Relaxed structures from a DFT study of CH2C(C)CC(CH)CH adsorbed on Ru(10-15)

They can include metastable forms and reference structures, such as a clean host or a free molecule. Learned potentials proposed many of the starting structures, and made any amorphous part.

A slab (C7H4Ru80), relaxed in rev-vdW-DF2 with the first 40 atoms held:
91
Lattice="12.5651 0 0 -1.1695 10.7792 0 0 0 22.5" pbc="T T F"
Ru 6.883 0.747 6
Ru 6.591 3.442 6
Ru 6.299 6.136 6
Ru 6.006 8.831 6
Ru 0.308 0.034 6.134
Ru 0.016 2.728 6.134
Ru -0.276 5.423 6.134
Ru -0.569 8.118 6.134
Ru 4.544 1.856 6.804
Ru 4.252 4.551 6.804
Ru 3.96 7.246 6.804
Ru 3.667 9.941 6.804
Ru 10.535 1.143 6.937
Ru 10.242 3.838 6.937
Ru 9.95 6.533 6.937
Ru 9.657 9.227 6.937
Ru 2.498 0.271 7.607
Ru 2.205 2.966 7.607
Ru 1.913 5.661 7.607
Ru 1.621 8.355 7.607
Ru 8.196 2.252 7.741
Ru 7.903 4.947 7.741
Ru 7.611 7.642 7.741
Ru 7.318 10.337 7.741
Ru 0.159 1.381 8.411
Ru -0.134 4.075 8.411
Ru -0.426 6.77 8.411
Ru -0.718 9.465 8.411
Ru 6.149 0.667 8.544
Ru 5.857 3.362 8.544
Ru 5.564 6.057 8.544
Ru 5.272 8.752 8.544
Ru 10.385 2.49 9.214
Ru 10.092 5.185 9.214
Ru 9.8 7.88 9.214
Ru 9.508 10.574 9.214
Ru 3.81 1.777 9.348
Ru 3.518 4.471 9.348
Ru 3.225 7.166 9.348
Ru 2.933 9.861 9.348
Ru 8.351 0.91 10.024
Ru 8.052 3.589 10.007
Ru 7.736 6.293 10.01
Ru 7.465 8.992 10.035
Ru 1.765 0.197 10.112
Ru 1.474 2.88 10.118
Ru 1.18 5.575 10.12
Ru 0.896 8.278 10.109
Ru 5.988 1.984 10.781
Ru 5.696 4.692 10.768
Ru 5.415 7.404 10.798
Ru 5.123 10.086 10.788
Ru 11.399 6.73 10.934
Ru 11.959 1.343 10.971
Ru 11.686 4.013 10.956
Ru 11.089 9.389 10.961
Ru 3.626 3.108 11.634
Ru 3.342 5.809 11.633
Ru 3.06 8.517 11.631
Ru 3.934 0.42 11.656
Ru 9.07 7.836 11.747
Ru 8.762 10.528 11.739
Ru 9.592 2.413 11.836
Ru 9.335 5.135 11.767
Ru 1.606 1.52 12.332
Ru 1.327 4.195 12.342
Ru 1.038 6.935 12.339
Ru 0.717 9.642 12.327
Ru 7.538 0.77 12.47
Ru 7.205 3.517 12.477
Ru 6.745 8.823 12.606
Ru 6.916 6.115 12.695
Ru 12.21 0.004 13.101
Ru 11.784 2.733 13.145
Ru 11.706 5.425 13.08
Ru 11.424 8.11 13.133
Ru 5.279 1.892 13.23
Ru 4.925 4.608 13.242
Ru 4.644 7.319 13.24
Ru 4.452 9.996 13.23
C 8.065 7.481 13.543
C 9.831 3.199 13.84
C 9.866 5.754 13.847
C 9.125 4.526 13.947
C 7.649 4.634 14.123
C 9.345 7.137 14.107
H 9.491 2.472 14.602
C 10.181 8.052 14.862
H 7.221 4.56 15.134
H 9.701 8.993 15.156
H 10.821 7.606 15.633

A slab (C7H4Ru80), relaxed in rev-vdW-DF2 with the first 40 atoms held:
91
Lattice="12.5651 0 0 -1.1695 10.7792 0 0 0 22.5" pbc="T T F"
Ru 6.883 0.747 6
Ru 6.591 3.442 6
Ru 6.299 6.136 6
Ru 6.006 8.831 6
Ru 0.308 0.034 6.134
Ru 0.016 2.728 6.134
Ru -0.276 5.423 6.134
Ru -0.569 8.118 6.134
Ru 4.544 1.856 6.804
Ru 4.252 4.551 6.804
Ru 3.96 7.246 6.804
Ru 3.667 9.941 6.804
Ru 10.535 1.143 6.937
Ru 10.242 3.838 6.937
Ru 9.95 6.533 6.937
Ru 9.657 9.227 6.937
Ru 2.498 0.271 7.607
Ru 2.205 2.966 7.607
Ru 1.913 5.661 7.607
Ru 1.621 8.355 7.607
Ru 8.196 2.252 7.741
Ru 7.903 4.947 7.741
Ru 7.611 7.642 7.741
Ru 7.318 10.337 7.741
Ru 0.159 1.381 8.411
Ru -0.134 4.075 8.411
Ru -0.426 6.77 8.411
Ru -0.718 9.465 8.411
Ru 6.149 0.667 8.544
Ru 5.857 3.362 8.544
Ru 5.564 6.057 8.544
Ru 5.272 8.752 8.544
Ru 10.385 2.49 9.214
Ru 10.092 5.185 9.214
Ru 9.8 7.88 9.214
Ru 9.508 10.574 9.214
Ru 3.81 1.777 9.348
Ru 3.518 4.471 9.348
Ru 3.225 7.166 9.348
Ru 2.933 9.861 9.348
Ru 8.341 0.906 10.003
Ru 8.047 3.608 10.018
Ru 7.758 6.307 10.037
Ru 7.449 8.987 10
Ru 1.768 0.193 10.117
Ru 1.48 2.881 10.124
Ru 1.182 5.577 10.11
Ru 0.89 8.262 10.104
Ru 5.99 2.04 10.797
Ru 5.701 4.721 10.788
Ru 5.409 7.382 10.79
Ru 5.105 10.118 10.785
Ru 11.977 1.279 10.935
Ru 11.686 3.972 10.95
Ru 11.118 9.383 10.948
Ru 11.389 6.669 10.955
Ru 3.914 0.456 11.628
Ru 3.354 5.816 11.63
Ru 3.049 8.511 11.636
Ru 9.623 2.421 11.73
Ru 3.631 3.123 11.662
Ru 9.365 5.077 11.722
Ru 9.067 7.798 11.805
Ru 8.753 10.531 11.784
Ru 1.579 1.532 12.347
Ru 1.31 4.242 12.32
Ru 1.037 6.889 12.341
Ru 0.792 9.597 12.304
Ru 7.5 0.884 12.507
Ru 7.236 3.58 12.47
Ru 6.528 8.97 12.539
Ru 7.034 6.303 12.619
Ru 11.81 2.59 13.127
Ru 11.649 5.293 13.1
Ru 11.469 8.085 13.099
Ru 5.263 1.995 13.238
Ru 5.03 4.673 13.23
Ru 4.69 7.351 13.236
Ru 4.333 10.037 13.232
Ru 11.038 10.672 13.182
C 10.5 0.994 13.495
C 8.024 9.662 13.683
C 8.55 7.212 13.817
C 9.299 0.331 14.016
C 8.954 8.599 14.008
H 9.167 6.482 14.372
C 10.309 9.023 14.434
C 8.17 1.018 14.588
H 8.353 2.042 14.929
H 7.52 0.421 15.236
H 10.544 9.073 15.51

A slab (C7H4Ru80), relaxed in rev-vdW-DF2 with the first 40 atoms held:
91
Lattice="12.5651 0 0 -1.1695 10.7792 0 0 0 22.5" pbc="T T F"
Ru 6.883 0.747 6
Ru 6.591 3.442 6
Ru 6.299 6.136 6
Ru 6.006 8.831 6
Ru 0.308 0.034 6.134
Ru 0.016 2.728 6.134
Ru -0.276 5.423 6.134
Ru -0.569 8.118 6.134
Ru 4.544 1.856 6.804
Ru 4.252 4.551 6.804
Ru 3.96 7.246 6.804
Ru 3.667 9.941 6.804
Ru 10.535 1.143 6.937
Ru 10.242 3.838 6.937
Ru 9.95 6.533 6.937
Ru 9.657 9.227 6.937
Ru 2.498 0.271 7.607
Ru 2.205 2.966 7.607
Ru 1.913 5.661 7.607
Ru 1.621 8.355 7.607
Ru 8.196 2.252 7.741
Ru 7.903 4.947 7.741
Ru 7.611 7.642 7.741
Ru 7.318 10.337 7.741
Ru 0.159 1.381 8.411
Ru -0.134 4.075 8.411
Ru -0.426 6.77 8.411
Ru -0.718 9.465 8.411
Ru 6.149 0.667 8.544
Ru 5.857 3.362 8.544
Ru 5.564 6.057 8.544
Ru 5.272 8.752 8.544
Ru 10.385 2.49 9.214
Ru 10.092 5.185 9.214
Ru 9.8 7.88 9.214
Ru 9.508 10.574 9.214
Ru 3.81 1.777 9.348
Ru 3.518 4.471 9.348
Ru 3.225 7.166 9.348
Ru 2.933 9.861 9.348
Ru 8.34 0.909 10.007
Ru 8.062 3.615 10.027
Ru 7.742 6.292 10.014
Ru 7.467 8.977 10.01
Ru 1.769 0.191 10.119
Ru 1.47 2.892 10.109
Ru 1.181 5.572 10.113
Ru 0.892 8.28 10.114
Ru 5.997 2.014 10.798
Ru 5.702 4.7 10.784
Ru 5.404 7.394 10.796
Ru 5.122 10.11 10.793
Ru 11.982 1.291 10.944
Ru 11.105 9.371 10.929
Ru 11.668 3.99 10.964
Ru 11.399 6.699 10.954
Ru 3.921 0.421 11.645
Ru 3.632 3.12 11.627
Ru 3.342 5.821 11.632
Ru 3.045 8.528 11.63
Ru 9.645 2.381 11.731
Ru 8.77 10.512 11.738
Ru 9.341 5.09 11.842
Ru 9.073 7.816 11.787
Ru 1.621 1.562 12.316
Ru 1.308 4.199 12.344
Ru 1.058 6.928 12.307
Ru 0.709 9.621 12.345
Ru 7.525 0.857 12.467
Ru 7.251 3.529 12.504
Ru 6.627 8.943 12.54
Ru 6.87 6.191 12.72
Ru 11.927 2.616 13.094
Ru 11.721 5.414 13.119
Ru 10.985 10.729 13.111
Ru 5.285 1.943 13.226
Ru 4.944 4.623 13.24
Ru 4.634 7.321 13.246
Ru 11.327 8.025 13.177
Ru 4.383 10.053 13.233
C 9.546 9.271 13.395
C 8.452 5.002 13.738
C 8.241 7.301 13.754
C 9.183 6.248 13.999
C 8.348 8.729 14.058
C 10.565 6.448 14.428
H 8.533 4.209 14.505
C 7.265 9.444 14.643
H 7.429 10.502 14.865
H 6.611 8.907 15.335
H 10.805 6.457 15.505
